Relaxed structures: Fd-3m Ge(111) on P-3m1 Pr2O3(01-11)

4 cells of Ge(111) on 2 of Pr2O3(01-11), with [10-1] along [2-1-10]; the film is strained by −0.4% and −3.0% in the plane and +1.1% along its normal. The learned potential PET-MAD placed the film on the substrate, for up to three pairs of terminations. DFT then relaxed up to 6 Å on each side of the interface, with the rest of the substrate held and the rest of the film rigid, and the same atoms of each slab alone.

The interface (Ge56H4O42Pr28), relaxed in r2SCAN+rVV10:
130
Lattice="3.8818 0 0 0 13.8092 0 0 0 57.6" pbc="T T F"
O 1.941 5.916 6.913
O 0 12.82 6.913
Pr 3.879 4.766 7.527
Pr 1.938 11.67 7.527
O 1.943 2.801 7.939
O 0.002 9.706 7.939
Pr 3.881 1.032 8.067
Pr 1.94 7.937 8.067
O 0.001 6.829 8.745
O 1.942 13.733 8.745
O 0.001 4.283 9.808
O 1.941 11.188 9.808
Pr 1.94 3.117 10.461
Pr 3.881 10.021 10.461
O 0 1.281 10.657
O 1.941 8.185 10.657
Pr 0 6.363 11.027
Pr 1.941 13.268 11.027
O 1.943 5.23 11.686
O 0.002 12.134 11.686
O 1.941 2.6 12.812
O 0 9.504 12.812
Pr 0 1.487 13.475
Pr 1.941 8.392 13.475
O 0 6.547 13.73
O 1.941 13.452 13.73
Pr 1.941 4.702 13.985
Pr 0 11.607 13.985
O 0 3.59 14.647
O 1.941 10.495 14.647
O 0 0.963 15.749
O 1.941 7.867 15.749
Pr 0 6.755 16.412
Pr 1.941 13.659 16.412
O 1.941 4.91 16.666
O 0 11.815 16.666
Pr 0 3.066 16.921
Pr 1.941 9.97 16.921
O 1.941 1.953 17.584
O 0 8.858 17.584
O 0 6.231 18.685
O 1.941 13.135 18.685
Pr 1.941 5.118 19.348
Pr 0 12.023 19.348
O 0 3.273 19.603
O 1.941 10.178 19.603
Pr 1.941 1.429 19.857
Pr 0 8.334 19.857
O 0 0.316 20.52
O 1.941 7.221 20.52
O 1.726 4.527 21.606
O 0.214 11.432 21.606
Pr 3.653 3.424 22.367
Pr 2.168 10.328 22.367
O 1.726 1.725 22.71
O 0.215 8.63 22.709
Pr 1.65 6.612 22.791
Pr 0.289 13.517 22.791
O 3.597 5.509 23.447
O 2.224 12.413 23.447
O 3.451 3.082 24.768
O 2.372 9.986 24.768
O 1.47 6.779 25.219
O 0.469 13.685 25.219
Pr 1.485 2.002 25.422
Pr 0.457 8.907 25.423
Pr 3.392 5.322 25.751
Pr 2.43 12.226 25.751
O 1.404 4.114 26.725
O 0.537 11.019 26.726
Ge 2.862 0.87 28.153
Ge 2.958 7.775 28.153
Ge 1.173 4.2 28.573
Ge 0.766 11.104 28.573
Ge 3.074 5.539 29.23
Ge 2.747 12.443 29.23
Ge 0.937 1.873 29.269
Ge 1.002 8.778 29.27
Ge 0.947 1.982 31.704
Ge 2.978 5.452 31.689
Ge 0.992 8.886 31.704
Ge 2.844 12.357 31.689
Ge 2.897 3.162 32.526
Ge 1.025 6.613 32.545
Ge 2.924 10.067 32.525
Ge 0.915 13.518 32.545
Ge 2.91 3.179 34.981
Ge 0.969 6.632 34.981
Ge 2.91 10.084 34.981
Ge 0.969 13.536 34.981
Ge 2.91 0.895 35.832
Ge 0.969 4.347 35.832
Ge 2.91 7.799 35.832
Ge 0.969 11.252 35.832
Ge 2.91 0.878 38.283
Ge 0.969 4.33 38.283
Ge 2.91 7.783 38.283
Ge 0.969 11.235 38.283
Ge 0.969 2.046 39.134
Ge 2.91 5.498 39.134
Ge 0.969 8.95 39.134
Ge 2.91 12.402 39.134
Ge 0.969 2.029 41.584
Ge 2.91 5.481 41.584
Ge 0.969 8.933 41.584
Ge 2.91 12.386 41.584
Ge 2.91 3.196 42.435
Ge 0.969 6.649 42.435
Ge 2.91 10.101 42.435
Ge 0.969 13.553 42.435
Ge 2.911 3.202 44.884
Ge 0.97 6.654 44.884
Ge 2.911 10.107 44.884
Ge 0.97 13.559 44.884
Ge 2.91 0.92 45.734
Ge 0.969 4.372 45.734
Ge 2.91 7.824 45.734
Ge 0.969 11.277 45.734
Ge 2.911 0.923 48.178
Ge 0.97 4.375 48.178
Ge 2.911 7.828 48.178
Ge 0.97 11.28 48.178
Ge 0.97 2.093 48.989
Ge 2.911 5.546 48.989
Ge 0.97 8.998 48.989
Ge 2.911 12.45 48.989
H 0.97 2.1 50.53
H 2.911 5.552 50.53
H 0.97 9.005 50.53
H 2.911 12.457 50.53

The strained slab of Fd-3m Ge(111) alone (Ge56H4), relaxed in r2SCAN+rVV10:
60
Lattice="3.8818 0 0 0 13.8092 0 0 0 35.84" pbc="T T F"
Ge 2.897 0.673 6.632
Ge 2.897 7.578 6.632
Ge 0.957 4.011 7.642
Ge 0.957 10.916 7.642
Ge 0.956 1.617 7.825
Ge 0.956 8.522 7.825
Ge 2.898 5.425 7.906
Ge 2.898 12.329 7.906
Ge 0.955 2.007 10.317
Ge 0.955 8.912 10.317
Ge 2.896 5.432 10.402
Ge 2.896 12.337 10.402
Ge 2.896 3.145 11.214
Ge 0.955 6.63 11.212
Ge 2.896 10.05 11.214
Ge 0.955 13.534 11.212
Ge 2.895 3.157 13.662
Ge 0.954 6.609 13.662
Ge 2.895 10.062 13.662
Ge 0.954 13.514 13.662
Ge 2.895 0.872 14.513
Ge 0.954 4.324 14.513
Ge 2.895 7.777 14.513
Ge 0.954 11.229 14.513
Ge 2.895 0.855 16.963
Ge 0.954 4.308 16.963
Ge 2.895 7.76 16.963
Ge 0.954 11.212 16.963
Ge 0.954 2.023 17.814
Ge 2.895 5.475 17.814
Ge 0.954 8.928 17.814
Ge 2.895 12.38 17.814
Ge 0.954 2.006 20.265
Ge 2.895 5.458 20.265
Ge 0.954 8.911 20.265
Ge 2.895 12.363 20.265
Ge 2.895 3.174 21.116
Ge 0.954 6.626 21.116
Ge 2.895 10.078 21.116
Ge 0.954 13.53 21.116
Ge 2.896 3.179 23.564
Ge 0.955 6.632 23.564
Ge 2.896 10.084 23.564
Ge 0.955 13.537 23.564
Ge 2.895 0.897 24.415
Ge 0.954 4.349 24.415
Ge 2.895 7.802 24.415
Ge 0.954 11.254 24.415
Ge 2.896 0.9 26.858
Ge 0.955 4.353 26.858
Ge 2.896 7.805 26.858
Ge 0.955 11.257 26.858
Ge 0.955 2.071 27.669
Ge 2.896 5.523 27.669
Ge 0.955 8.975 27.669
Ge 2.896 12.428 27.669
H 0.956 2.077 29.21
H 2.896 5.53 29.21
H 0.956 8.982 29.21
H 2.896 12.434 29.21
